Relaxed structures from a DFT study of a vacancy of B in free-standing monolayer h-BN

They can include metastable forms and reference structures, such as a clean host or a free molecule. Learned potentials proposed many of the starting structures, and made any amorphous part.

A slab (B80N81, net moment 3 μB), relaxed in r2SCAN+rVV10:
161
Lattice="22.4948 0 0 -11.2474 19.4811 0 0 0 16" pbc="T T F"
B 2.507 0.012 8.011
B 5.007 0.003 8.017
B 7.503 0.001 8.021
B 10 0 8.022
B 12.498 -0.001 8.02
B 14.995 -0.001 8.014
B 17.492 0 8.007
B 19.994 0.015 7.999
N 2.518 1.442 8.015
N 5.007 1.444 8.019
N 7.503 1.443 8.021
N 10 1.443 8.019
N 12.497 1.442 8.014
N 14.994 1.442 8.008
N 17.49 1.444 8.003
N 19.981 1.451 8.002
N 0.007 1.563 8.014
B 1.259 2.166 8.014
B 3.762 2.172 8.018
B 6.258 2.168 8.02
B 8.753 2.165 8.018
B 11.25 2.164 8.013
B 13.747 2.164 8.007
B 16.244 2.164 8.002
B 18.74 2.168 8.001
B 21.231 2.158 8.006
N -1.252 3.619 8.005
N 1.259 3.621 8.014
N 3.757 3.611 8.018
N 6.254 3.609 8.018
N 8.751 3.607 8.013
N 11.249 3.607 8.006
N 13.747 3.607 7.999
N 16.244 3.608 7.996
N 18.742 3.612 7.998
B -2.501 4.332 8
B 0 4.332 8.009
B 2.505 4.336 8.016
B 5.004 4.333 8.017
B 7.503 4.331 8.013
B 10.001 4.329 8.006
B 12.499 4.328 7.998
B 14.997 4.329 7.993
B 17.495 4.33 7.994
N -2.5 5.777 7.997
N 0.001 5.778 8.007
N 2.503 5.777 8.014
N 5.003 5.774 8.015
N 7.501 5.772 8.009
N 10 5.771 7.999
N 12.498 5.771 7.989
N 14.997 5.772 7.985
N 17.495 5.774 7.988
B -3.749 6.495 7.99
B -1.249 6.496 8.001
B 1.25 6.497 8.01
B 3.752 6.497 8.014
B 6.252 6.495 8.011
B 8.751 6.493 8.001
B 11.25 6.492 7.99
B 13.748 6.492 7.983
B 16.247 6.493 7.984
N -3.749 7.939 7.988
N -1.249 7.94 8
N 1.251 7.94 8.01
N 3.751 7.939 8.013
N 6.25 7.937 8.008
N 8.75 7.936 7.996
N 11.249 7.935 7.984
N 13.748 7.935 7.977
N 16.247 7.937 7.979
B -4.998 8.658 7.983
B -2.499 8.659 7.994
B 0 8.66 8.006
B 2.5 8.66 8.013
B 5 8.659 8.011
B 7.5 8.657 8.001
B 9.999 8.656 7.988
B 12.499 8.655 7.978
B 14.998 8.656 7.976
N -4.998 10.102 7.983
N -2.5 10.103 7.996
N 0 10.103 8.008
N 2.499 10.102 8.014
N 4.999 10.101 8.011
N 7.499 10.099 7.999
N 9.999 10.098 7.985
N 12.499 10.098 7.976
N 14.998 10.099 7.975
B -6.247 10.82 7.98
B -3.749 10.823 7.991
B -1.25 10.823 8.004
B 1.249 10.823 8.014
B 3.749 10.823 8.014
B 6.248 10.821 8.006
B 8.748 10.819 7.992
B 11.248 10.817 7.98
B 13.749 10.818 7.975
N -6.248 12.264 7.983
N -3.75 12.267 7.996
N -1.251 12.267 8.009
N 1.249 12.266 8.017
N 3.748 12.265 8.017
N 6.247 12.263 8.007
N 8.748 12.261 7.993
N 11.249 12.261 7.981
N 13.749 12.261 7.977
B -7.497 12.982 7.982
B -4.998 12.986 7.992
B -2.5 12.987 8.006
B -0.001 12.988 8.016
B 2.499 12.987 8.019
B 4.998 12.986 8.013
B 7.497 12.983 8.001
B 9.997 12.981 7.988
B 12.499 12.977 7.981
N -7.497 14.427 7.988
N -5 14.431 7.999
N -2.501 14.431 8.012
N -0.002 14.43 8.021
N 2.498 14.429 8.022
N 4.997 14.428 8.015
N 7.496 14.424 8.003
N 9.998 14.421 7.99
N 12.5 14.423 7.985
B -6.249 15.149 7.997
B 6.246 15.15 8.01
B 8.745 15.143 7.997
B 11.247 15.137 7.989
B 13.749 15.143 7.989
B -3.749 15.152 8.009
B -1.25 15.152 8.019
B 1.249 15.151 8.024
B 3.748 15.151 8.02
N -8.749 16.589 7.996
N -6.251 16.596 8.005
N -3.75 16.595 8.015
N -1.251 16.595 8.023
N 1.248 16.594 8.025
N 3.746 16.593 8.02
N 6.244 16.591 8.01
N 8.741 16.58 7.998
N 11.258 16.58 7.993
B -7.497 17.316 8.004
B -4.996 17.318 8.013
B -2.498 17.317 8.021
B 0 17.316 8.025
B 2.499 17.315 8.023
B 4.997 17.315 8.015
B 7.495 17.315 8.004
B 10.001 17.308 7.994
B 12.49 17.304 7.997
N 9.897 18.694 7.989
N -9.998 18.76 8.003
N -7.494 18.763 8.011
N -4.995 18.76 8.018
N -2.498 18.759 8.023
N 0 18.759 8.024
N 2.497 18.758 8.02
N 4.994 18.757 8.013
N 7.487 18.755 8.004

A slab (B80N81, charge +1), relaxed in HSE06:
161
Lattice="22.4557 0 0 -11.2278 19.4472 0 0 0 16" pbc="T T F"
N 0.02 1.52 7.694
N -9.901 18.704 7.69
N 19.954 1.439 7.939
B 21.194 2.132 7.87
B 18.701 2.166 7.947
N -1.24 3.584 7.89
N 18.712 3.597 7.914
B -0.001 4.317 7.931
B 17.46 4.324 7.934
B 19.956 4.313 7.9
N -2.492 5.75 7.913
N 0 5.75 7.946
N 17.466 5.759 7.927
B -1.249 6.478 7.931
B 16.216 6.483 7.941
B 18.712 6.479 7.919
N -3.742 7.918 7.925
N -1.247 7.916 7.937
N 16.218 7.922 7.938
B -4.991 8.642 7.931
B -2.496 8.641 7.932
B 14.97 8.643 7.944
N -4.991 10.083 7.931
N -2.496 10.081 7.938
N 14.97 10.084 7.937
B -6.239 10.804 7.93
B -3.744 10.803 7.934
B 13.723 10.802 7.94
N -6.242 12.248 7.924
N -3.746 12.245 7.937
N 13.721 12.246 7.925
B -4.992 12.965 7.93
B -2.497 12.964 7.95
B 12.475 12.959 7.934
B 14.967 12.966 7.917
N -7.494 14.414 7.911
N -4.996 14.409 7.935
N 12.472 14.407 7.913
B -6.242 15.126 7.928
B 11.226 15.113 7.947
B 13.714 15.126 7.899
N -8.743 16.581 7.889
N -6.247 16.572 7.943
N 11.224 16.562 7.94
B -7.489 17.288 7.928
B 12.444 17.289 7.869
B 2.489 0.032 7.978
B 4.992 0.009 8.002
B 7.485 0.003 8.003
B 9.98 0.001 8.004
B 12.475 0.001 8.009
B 14.97 0.002 8.022
B 17.464 0.006 8.033
B 19.969 0.02 8.049
N 4.993 1.443 8.05
N 7.486 1.442 8.021
N 9.981 1.441 8.01
N 12.476 1.441 8.007
N 14.971 1.441 8.008
N 17.466 1.441 7.997
B 1.272 2.139 7.98
B 6.247 2.166 8.042
B 8.737 2.163 8.017
B 11.228 2.162 8.007
B 13.72 2.162 8.002
B 16.211 2.164 7.989
N 1.243 3.589 7.984
N 6.24 3.603 8.048
N 8.734 3.602 8.021
N 11.229 3.602 8.004
N 13.723 3.601 7.989
N 16.218 3.601 7.962
B 2.504 4.318 8.004
B 4.999 4.327 8.042
B 7.491 4.325 8.03
B 9.983 4.323 8.01
B 12.475 4.323 7.992
B 14.967 4.324 7.97
N 2.494 5.753 7.989
N 4.992 5.762 8.022
N 7.487 5.763 8.021
N 9.982 5.763 8.005
N 12.476 5.762 7.983
N 14.971 5.762 7.958
B 1.249 6.479 7.969
B 3.745 6.481 8.004
B 6.242 6.485 8.018
B 8.735 6.483 8.01
B 11.229 6.483 7.991
B 13.722 6.483 7.967
N 1.247 7.916 7.968
N 3.742 7.919 7.997
N 6.238 7.923 8.01
N 8.734 7.924 8.004
N 11.228 7.923 7.983
N 13.723 7.923 7.959
B -0.001 8.64 7.954
B 2.496 8.641 7.982
B 4.991 8.642 8.005
B 7.487 8.643 8.007
B 9.981 8.642 7.992
B 12.476 8.642 7.967
N 0 10.079 7.959
N 2.495 10.081 7.984
N 4.991 10.083 8.004
N 7.486 10.084 8.007
N 9.981 10.084 7.988
N 12.475 10.084 7.957
B -1.249 10.802 7.951
B 1.247 10.802 7.974
B 3.743 10.803 7.998
B 6.238 10.803 8.009
B 8.733 10.801 8.002
B 11.228 10.8 7.969
N -1.249 12.243 7.957
N 1.248 12.243 7.98
N 3.744 12.244 8.004
N 6.24 12.247 8.018
N 8.734 12.245 8.008
N 11.227 12.245 7.962
B -0.001 12.964 7.972
B 2.495 12.964 7.996
B 4.991 12.964 8.017
B 7.486 12.963 8.022
B 9.98 12.958 7.988
N -2.499 14.407 7.958
N -0.001 14.406 7.98
N 2.497 14.406 8.003
N 4.994 14.407 8.025
N 7.49 14.411 8.036
N 9.981 14.406 7.998
B -3.745 15.126 7.952
B -1.249 15.126 7.973
B 1.247 15.126 7.995
B 3.743 15.126 8.018
B 6.239 15.124 8.034
B 8.738 15.121 8.034
N -3.749 16.569 7.966
N -1.25 16.567 7.983
N 1.248 16.567 8.003
N 3.746 16.568 8.025
N 6.244 16.57 8.041
N 8.738 16.576 8.047
B -4.992 17.289 7.967
B -2.496 17.288 7.981
B -0.001 17.287 7.997
B 2.494 17.287 8.017
B 4.989 17.288 8.034
B 10.002 17.284 8.049
N -7.498 18.729 7.982
N -4.998 18.73 7.987
N -2.499 18.728 7.996
N 0 18.728 8.004
N 2.498 18.728 8.018
N 4.997 18.728 8.036
N 7.496 18.727 8.046
N 2.508 1.447 8.094
B 3.759 2.17 8.078
N 3.746 3.602 8.05
B 7.485 17.286 8.056
N 9.917 18.691 8.31

A slab (B80N81, net moment 1 μB), relaxed in HSE06:
161
Lattice="22.4557 0 0 -11.2278 19.4472 0 0 0 16" pbc="T T F"
N 0.019 1.599 7.733
B 1.284 2.183 7.887
B 21.193 2.162 7.899
N -1.246 3.614 7.902
N 1.261 3.629 7.905
B -2.497 4.327 7.927
B 0.004 4.333 7.903
B 2.508 4.339 7.94
N -2.495 5.767 7.93
N 0.002 5.772 7.921
N 2.501 5.775 7.947
B -3.743 6.485 7.942
B -1.247 6.488 7.928
B 1.25 6.491 7.938
N -3.743 7.925 7.944
N -1.248 7.928 7.939
N 1.248 7.929 7.948
B -2.496 8.646 7.945
B -0.001 8.648 7.948
B 2.502 0.033 7.992
B 4.994 0.006 8.005
B 7.486 0.002 8.01
B 9.98 0 8.015
B 12.475 0 8.023
B 14.968 -0.001 8.038
N 4.999 1.447 8.006
N 7.489 1.442 8.011
N 9.982 1.441 8.014
N 12.476 1.44 8.018
N 14.971 1.439 8.026
N 17.465 1.44 8.033
N 19.959 1.441 7.998
N 2.514 1.461 7.972
B 3.759 2.175 7.986
B 6.245 2.166 8.006
B 8.737 2.162 8.01
B 11.23 2.161 8.012
B 13.724 2.16 8.015
B 16.218 2.16 8.017
B 18.711 2.162 7.995
N 3.753 3.614 7.968
N 6.244 3.606 7.997
N 8.737 3.602 8.004
N 11.231 3.601 8.004
N 13.725 3.6 8.001
N 16.219 3.6 7.99
N 18.713 3.602 7.955
B 4.999 4.33 7.981
B 7.491 4.324 7.998
B 9.984 4.322 8
B 12.478 4.321 7.997
B 14.972 4.321 7.988
B 17.466 4.322 7.966
N 4.996 5.769 7.976
N 7.489 5.764 7.99
N 9.983 5.761 7.991
N 12.478 5.761 7.985
N 14.972 5.761 7.973
N 17.467 5.762 7.953
B 3.749 6.491 7.964
B 6.243 6.486 7.983
B 8.736 6.482 7.989
B 11.231 6.481 7.985
B 13.725 6.481 7.975
B 16.219 6.482 7.961
N 3.745 7.929 7.968
N 6.24 7.925 7.982
N 8.735 7.922 7.985
N 11.23 7.92 7.979
N 13.725 7.921 7.968
N 16.219 7.922 7.956
B -4.99 8.644 7.951
B 2.496 8.648 7.963
B 4.992 8.646 7.979
B 7.487 8.642 7.985
B 9.982 8.64 7.982
B 12.477 8.64 7.972
B 14.972 8.641 7.961
N -4.991 10.084 7.955
N -2.496 10.086 7.954
N -0.002 10.087 7.96
N 2.494 10.087 7.973
N 4.989 10.084 7.986
N 7.484 10.081 7.99
N 9.981 10.079 7.983
N 12.477 10.079 7.97
N 14.971 10.081 7.961
B -6.238 10.803 7.96
B -3.744 10.806 7.958
B -1.249 10.807 7.962
B 1.246 10.806 7.973
B 3.741 10.805 7.986
B 6.236 10.801 7.994
B 8.732 10.798 7.991
B 11.228 10.798 7.978
B 13.724 10.8 7.966
N -6.239 12.244 7.965
N -3.745 12.246 7.967
N -1.25 12.247 7.974
N 1.245 12.246 7.986
N 3.739 12.244 7.999
N 6.233 12.24 8.007
N 8.729 12.236 8.003
N 11.227 12.236 7.983
N 13.723 12.24 7.969
B -4.992 12.966 7.971
B -2.497 12.966 7.976
B -0.003 12.966 7.986
B 2.492 12.965 7.999
B 4.987 12.962 8.012
B 7.481 12.955 8.015
B 9.978 12.952 8.002
B 12.475 12.956 7.978
B 14.969 12.963 7.97
N -7.487 14.404 7.978
N -4.992 14.406 7.98
N -2.498 14.407 7.987
N -0.003 14.406 7.998
N 2.491 14.405 8.013
N 4.985 14.402 8.03
N 7.477 14.394 8.037
N 9.975 14.39 8.021
N 12.474 14.394 7.983
B -6.24 15.126 7.984
B -3.745 15.127 7.988
B -1.25 15.127 7.997
B 1.244 15.126 8.011
B 3.738 15.124 8.029
B 6.232 15.119 8.046
B 8.725 15.106 8.05
B 11.223 15.104 8.007
B 13.719 15.119 7.985
N 11.22 16.539 8.026
N -8.734 16.561 7.996
N -6.24 16.567 7.994
N -3.745 16.567 7.998
N -1.25 16.567 8.007
N 1.245 16.566 8.02
N 3.738 16.564 8.04
B -7.489 17.288 7.997
B -4.992 17.288 8
B -2.497 17.287 8.006
B -0.002 17.287 8.015
B 2.492 17.285 8.031
B 12.451 17.264 8.01
N -9.876 18.667 8.007
N -7.481 18.73 8.001
N -4.99 18.729 8.007
N -2.495 18.728 8.012
N -0.001 18.727 8.019
N 2.493 18.726 8.032
B 17.46 -0.001 8.061
B 19.951 0.012 8.1
N 8.716 16.541 8.09
N 6.23 16.559 8.066
B 9.979 17.244 8.111
B 4.985 17.283 8.055
B 7.477 17.277 8.089
N 4.986 18.724 8.054
N 7.475 18.719 8.092
N 9.853 18.631 8.267

A slab (B80N81, net moment 3 μB), relaxed in HSE06:
161
Lattice="22.4557 0 0 -11.2278 19.4472 0 0 0 16" pbc="T T F"
B 2.508 0.015 8.019
B 5 0.004 8.024
B 7.49 0.002 8.022
B 9.982 0 8.02
B 12.475 0 8.019
B 14.968 -0.001 8.02
B 17.459 0 8.015
B 19.952 0.015 7.995
N 2.514 1.439 8.022
N 4.999 1.442 8.028
N 7.49 1.441 8.024
N 9.982 1.44 8.021
N 12.475 1.44 8.02
N 14.967 1.44 8.02
N 17.459 1.441 8.016
N 19.947 1.449 8.003
N 0.008 1.572 7.972
B 1.263 2.168 8.006
B 3.757 2.169 8.028
B 6.247 2.165 8.027
B 8.737 2.162 8.023
B 11.23 2.161 8.02
B 13.723 2.161 8.02
B 16.215 2.161 8.02
B 18.706 2.165 8.013
B 21.191 2.16 7.996
N -1.25 3.615 8.011
N 1.258 3.617 8.019
N 3.751 3.606 8.029
N 6.243 3.603 8.029
N 8.736 3.602 8.024
N 11.229 3.601 8.021
N 13.722 3.601 8.021
N 16.216 3.603 8.021
N 18.709 3.607 8.018
B -2.498 4.327 8.017
B 0.001 4.327 8.017
B 2.502 4.331 8.026
B 4.996 4.326 8.03
B 7.49 4.324 8.027
B 9.983 4.322 8.023
B 12.477 4.321 8.021
B 14.97 4.322 8.022
B 17.464 4.324 8.021
N -2.496 5.768 8.023
N 0.001 5.769 8.024
N 2.499 5.769 8.029
N 4.994 5.765 8.03
N 7.488 5.763 8.027
N 9.982 5.762 8.024
N 12.476 5.762 8.022
N 14.97 5.762 8.023
N 17.464 5.765 8.023
B -3.743 6.485 8.024
B -1.247 6.486 8.024
B 1.248 6.487 8.027
B 3.746 6.487 8.03
B 6.241 6.484 8.029
B 8.735 6.482 8.026
B 11.23 6.481 8.023
B 13.724 6.481 8.023
B 16.218 6.483 8.024
N -3.743 7.926 8.024
N -1.248 7.927 8.025
N 1.248 7.927 8.028
N 3.744 7.926 8.029
N 6.239 7.924 8.029
N 8.734 7.922 8.026
N 11.229 7.921 8.025
N 13.724 7.922 8.024
N 16.218 7.924 8.024
B -4.99 8.644 8.024
B -2.495 8.645 8.024
B 0 8.646 8.026
B 2.495 8.646 8.028
B 4.991 8.645 8.029
B 7.486 8.643 8.028
B 9.981 8.641 8.026
B 12.476 8.64 8.025
B 14.971 8.641 8.024
N -4.99 10.085 8.024
N -2.496 10.086 8.023
N -0.001 10.086 8.024
N 2.494 10.085 8.026
N 4.99 10.084 8.028
N 7.485 10.082 8.029
N 9.981 10.081 8.028
N 12.476 10.081 8.027
N 14.971 10.082 8.025
B -6.237 10.802 8.024
B -3.743 10.805 8.023
B -1.248 10.805 8.022
B 1.247 10.805 8.024
B 3.742 10.804 8.027
B 6.237 10.802 8.028
B 8.733 10.8 8.029
B 11.228 10.799 8.028
B 13.724 10.799 8.026
N -6.237 12.243 8.024
N -3.744 12.246 8.021
N -1.249 12.246 8.02
N 1.246 12.245 8.022
N 3.741 12.244 8.025
N 6.236 12.242 8.028
N 8.732 12.24 8.03
N 11.229 12.239 8.03
N 13.724 12.24 8.027
B -7.484 12.96 8.025
B -4.991 12.964 8.022
B -2.496 12.965 8.02
B -0.001 12.965 8.02
B 2.493 12.965 8.023
B 4.988 12.963 8.026
B 7.483 12.96 8.029
B 9.979 12.957 8.03
B 12.476 12.955 8.029
N -7.484 14.402 8.024
N -4.992 14.406 8.021
N -2.497 14.406 8.019
N -0.002 14.406 8.019
N 2.492 14.405 8.021
N 4.987 14.403 8.025
N 7.481 14.398 8.027
N 9.98 14.396 8.028
N 12.478 14.397 8.028
B -6.238 15.123 8.022
B -3.743 15.126 8.02
B -1.249 15.126 8.018
B 1.246 15.125 8.02
B 3.74 15.124 8.023
B 6.234 15.123 8.024
B 8.728 15.115 8.024
B 11.228 15.109 8.027
B 13.724 15.115 8.024
N 8.724 16.549 8.016
N -8.735 16.56 8.021
N -6.241 16.568 8.022
N -3.744 16.567 8.02
N -1.249 16.566 8.018
N 1.245 16.566 8.019
N 3.739 16.564 8.021
N 6.232 16.562 8.021
N 11.238 16.55 8.021
B -7.485 17.286 8.021
B -4.989 17.288 8.021
B -2.495 17.287 8.019
B -0.001 17.286 8.018
B 2.493 17.286 8.02
B 4.987 17.284 8.02
B 7.481 17.283 8.014
B 9.982 17.269 8.004
B 12.469 17.268 8.019
N -9.991 18.733 8.009
N -7.481 18.731 8.021
N -4.987 18.728 8.023
N -2.494 18.727 8.02
N -0.001 18.726 8.019
N 2.492 18.726 8.02
N 4.984 18.725 8.019
N 7.472 18.722 8.008
N 9.87 18.654 7.97

A slab (B80N81, charge -1, net moment 2 μB), relaxed in r2SCAN+rVV10:
161
Lattice="22.4948 0 0 -11.2474 19.4811 0 0 0 16" pbc="T T F"
B 2.477 0.005 7.981
B 9.997 -0.002 8.002
B 12.498 -0.002 8.006
B 20.018 0.005 7.989
N 5.005 1.443 7.985
N 7.501 1.442 7.993
N 9.999 1.442 8
N 12.496 1.442 8.004
N 14.994 1.442 8.003
N 17.49 1.443 7.996
N 0 1.512 7.973
N 2.512 1.45 7.978
N 19.983 1.45 7.985
B 1.243 2.142 7.976
B 21.252 2.142 7.98
B 3.744 2.162 7.982
B 6.245 2.162 7.989
B 8.747 2.163 7.997
B 11.247 2.163 8.003
B 13.748 2.163 8.004
B 16.249 2.162 7.999
B 18.75 2.162 7.99
N -1.253 3.616 7.983
N 1.253 3.616 7.98
N 3.753 3.612 7.984
N 6.251 3.609 7.991
N 8.749 3.607 7.999
N 11.247 3.607 8.004
N 13.746 3.607 8.005
N 16.244 3.608 8
N 18.742 3.612 7.991
B -2.495 4.326 7.989
B 0 4.323 7.984
B 2.495 4.326 7.985
B 4.995 4.327 7.99
B 7.496 4.328 7.998
B 9.997 4.328 8.004
B 12.498 4.328 8.007
B 14.999 4.328 8.004
B 17.5 4.327 7.997
N -2.5 5.777 7.995
N 0 5.778 7.99
N 2.5 5.777 7.992
N 5 5.775 7.997
N 7.499 5.773 8.004
N 9.998 5.772 8.01
N 12.497 5.772 8.011
N 14.996 5.773 8.008
N 17.495 5.775 8.002
B -3.747 6.493 8.001
B -1.248 6.492 7.996
B 1.248 6.492 7.995
B 3.747 6.493 7.999
B 6.246 6.493 8.005
B 8.747 6.493 8.011
B 11.247 6.493 8.014
B 13.748 6.493 8.013
B 16.248 6.493 8.008
N -3.749 7.939 8.008
N -1.25 7.94 8.004
N 1.25 7.94 8.004
N 3.749 7.939 8.007
N 6.248 7.938 8.013
N 8.748 7.937 8.018
N 11.247 7.936 8.02
N 13.747 7.937 8.018
N 16.247 7.938 8.013
B -4.997 8.658 8.013
B -2.498 8.658 8.009
B 0 8.658 8.007
B 2.498 8.658 8.01
B 4.997 8.658 8.014
B 7.497 8.659 8.019
B 9.997 8.659 8.022
B 12.498 8.659 8.021
B 14.998 8.659 8.018
N -4.998 10.102 8.018
N -2.499 10.103 8.015
N 0 10.103 8.015
N 2.499 10.103 8.017
N 4.998 10.102 8.021
N 7.497 10.101 8.025
N 9.997 10.1 8.026
N 12.498 10.1 8.025
N 14.998 10.101 8.021
B -6.248 10.824 8.02
B -3.748 10.823 8.017
B -1.249 10.823 8.017
B 1.249 10.823 8.018
B 3.748 10.823 8.022
B 6.248 10.824 8.025
B 8.747 10.825 8.027
B 11.247 10.825 8.026
B 13.748 10.825 8.023
N -6.246 12.265 8.02
N -3.747 12.265 8.018
N -1.249 12.266 8.02
N 1.249 12.266 8.022
N 3.747 12.265 8.025
N 6.246 12.265 8.027
N 8.746 12.264 8.027
N 11.247 12.263 8.025
N 13.749 12.264 8.022
B -7.497 12.99 8.018
B -4.998 12.988 8.017
B -2.499 12.987 8.018
B 0 12.987 8.021
B 2.499 12.987 8.024
B 4.998 12.988 8.026
B 7.498 12.99 8.026
B 9.997 12.991 8.024
B 12.498 12.991 8.021
N -7.494 14.427 8.012
N -4.995 14.428 8.013
N -2.498 14.429 8.016
N 0 14.429 8.02
N 2.498 14.429 8.023
N 4.996 14.428 8.024
N 7.494 14.427 8.022
N 9.995 14.425 8.018
N 12.5 14.425 8.014
B -8.748 15.157 8.008
B -6.249 15.154 8.009
B -3.749 15.152 8.012
B -1.25 15.151 8.016
B 1.25 15.151 8.02
B 3.749 15.152 8.022
B 6.249 15.154 8.02
B 8.748 15.157 8.016
B 11.247 15.157 8.011
N -8.742 16.588 7.998
N -6.244 16.592 8.001
N -3.746 16.593 8.006
N -1.249 16.593 8.011
N 1.249 16.593 8.016
N 3.746 16.593 8.017
N 6.244 16.592 8.014
N 8.742 16.588 8.007
N 11.247 16.58 8
B -7.503 17.319 7.995
B -5.001 17.315 8
B -2.5 17.315 8.006
B 0 17.315 8.011
B 2.5 17.315 8.014
B 5.001 17.315 8.012
B 7.503 17.319 8.006
B 10.013 17.333 7.998
B 12.482 17.333 7.993
N -9.937 18.724 7.98
N 9.937 18.724 7.986
N -7.489 18.758 7.987
N -4.994 18.757 7.993
N -2.497 18.758 8.001
N 0 18.758 8.007
N 2.497 18.758 8.009
N 4.994 18.757 8.006
N 7.49 18.758 7.998
B -6.253 19.479 7.988
B -3.751 19.479 7.995
B 3.751 19.479 8.006
B 6.253 19.479 8

A slab (B80N81, charge -1), relaxed in HSE06:
161
Lattice="22.4557 0 0 -11.2278 19.4472 0 0 0 16" pbc="T T F"
N 0 1.622 7.762
B 1.266 2.17 7.998
B 21.19 2.17 7.999
N 2.493 1.444 8.117
N 19.963 1.444 8.119
N -1.254 3.629 8.073
N 1.254 3.629 8.072
B -2.497 4.331 8.138
B 0 4.332 8.09
B 2.497 4.331 8.137
N 0 5.777 8.149
N 4.985 1.439 8.204
N 7.482 1.438 8.227
N 9.979 1.438 8.235
N 12.477 1.438 8.235
N 14.974 1.438 8.229
N 17.47 1.439 8.206
B 3.729 2.154 8.163
B 6.227 2.155 8.216
B 8.728 2.156 8.231
B 11.228 2.156 8.235
B 13.728 2.156 8.232
B 16.229 2.155 8.218
B 18.727 2.154 8.165
N 3.742 3.605 8.16
N 6.236 3.6 8.212
N 8.731 3.598 8.23
N 11.228 3.597 8.233
N 13.724 3.598 8.231
N 16.22 3.6 8.214
N 18.714 3.605 8.162
B 4.985 4.319 8.193
B 7.481 4.317 8.222
B 9.979 4.317 8.231
B 12.477 4.317 8.232
B 14.975 4.317 8.224
B 17.471 4.319 8.195
N -2.497 5.775 8.175
N 2.497 5.775 8.174
N 4.99 5.764 8.204
N 7.484 5.759 8.223
N 9.98 5.758 8.23
N 12.476 5.758 8.231
N 14.972 5.759 8.224
N 17.466 5.764 8.205
B -3.743 6.486 8.2
B -1.248 6.489 8.176
B 1.248 6.489 8.176
B 3.743 6.486 8.2
B 6.236 6.48 8.218
B 8.731 6.478 8.228
B 11.228 6.478 8.23
B 13.725 6.478 8.228
B 16.22 6.48 8.219
N -3.743 7.928 8.217
N -1.248 7.932 8.205
N 1.248 7.932 8.205
N 3.743 7.928 8.216
N 6.237 7.922 8.225
N 8.732 7.919 8.229
N 11.228 7.918 8.23
N 13.724 7.919 8.229
N 16.219 7.922 8.225
B -4.99 8.645 8.225
B -2.495 8.647 8.217
B 0 8.649 8.212
B 2.495 8.647 8.217
B 4.99 8.645 8.225
B 7.484 8.641 8.229
B 9.98 8.64 8.23
B 12.476 8.64 8.23
B 14.971 8.641 8.229
N -4.989 10.084 8.231
N -2.495 10.088 8.229
N 0 10.089 8.226
N 2.495 10.088 8.229
N 4.989 10.084 8.231
N 7.484 10.08 8.231
N 9.98 10.078 8.23
N 12.476 10.078 8.23
N 14.972 10.08 8.231
B -6.238 10.804 8.232
B -3.743 10.806 8.232
B -1.248 10.807 8.23
B 1.248 10.807 8.231
B 3.743 10.806 8.232
B 6.238 10.804 8.232
B 8.732 10.802 8.231
B 11.228 10.802 8.231
B 13.724 10.802 8.231
N -6.235 12.241 8.233
N -3.742 12.245 8.235
N -1.247 12.247 8.235
N 1.247 12.247 8.236
N 3.742 12.245 8.236
N 6.236 12.241 8.234
N 8.73 12.237 8.232
N 11.228 12.235 8.232
N 13.725 12.237 8.232
B -7.485 12.964 8.232
B -4.991 12.966 8.234
B -2.496 12.967 8.236
B 0 12.967 8.236
B 2.496 12.967 8.237
B 4.991 12.966 8.235
B 7.485 12.964 8.233
B 9.98 12.963 8.232
B 12.476 12.963 8.232
N -7.482 14.398 8.231
N -4.989 14.403 8.234
N -2.494 14.405 8.236
N 0 14.406 8.237
N 2.494 14.405 8.237
N 4.989 14.403 8.236
N 7.482 14.398 8.233
N 9.977 14.391 8.232
N 12.478 14.391 8.231
B -6.241 15.126 8.231
B -3.745 15.126 8.235
B -1.248 15.126 8.237
B 1.248 15.126 8.238
B 3.745 15.126 8.236
B 6.241 15.126 8.233
B 8.735 15.126 8.23
B 11.228 15.123 8.23
B 13.721 15.126 8.228
N 11.228 16.538 8.226
N -8.731 16.552 8.221
N -6.238 16.562 8.228
N -3.743 16.564 8.234
N -1.248 16.566 8.237
N 1.248 16.566 8.237
N 3.743 16.564 8.235
N 6.238 16.562 8.23
N 8.731 16.552 8.223
B -7.499 17.286 8.218
B -4.998 17.284 8.228
B -2.499 17.285 8.235
B 0 17.285 8.237
B 2.499 17.285 8.236
B 4.998 17.284 8.231
B 7.499 17.286 8.22
B 9.999 17.3 8.218
B 12.457 17.3 8.216
N -9.969 18.689 8.201
N -7.495 18.723 8.201
N -4.996 18.724 8.224
N -2.498 18.725 8.234
N 0 18.725 8.237
N 2.498 18.725 8.236
N 4.996 18.724 8.226
N 7.495 18.723 8.204
N 9.969 18.689 8.205
B -8.792 19.432 8.171
B -6.259 19.44 8.209
B -3.752 19.443 8.229
B -1.25 19.444 8.236
B 1.25 19.444 8.236
B 3.752 19.443 8.231
B 6.259 19.44 8.211
B 8.791 19.433 8.174
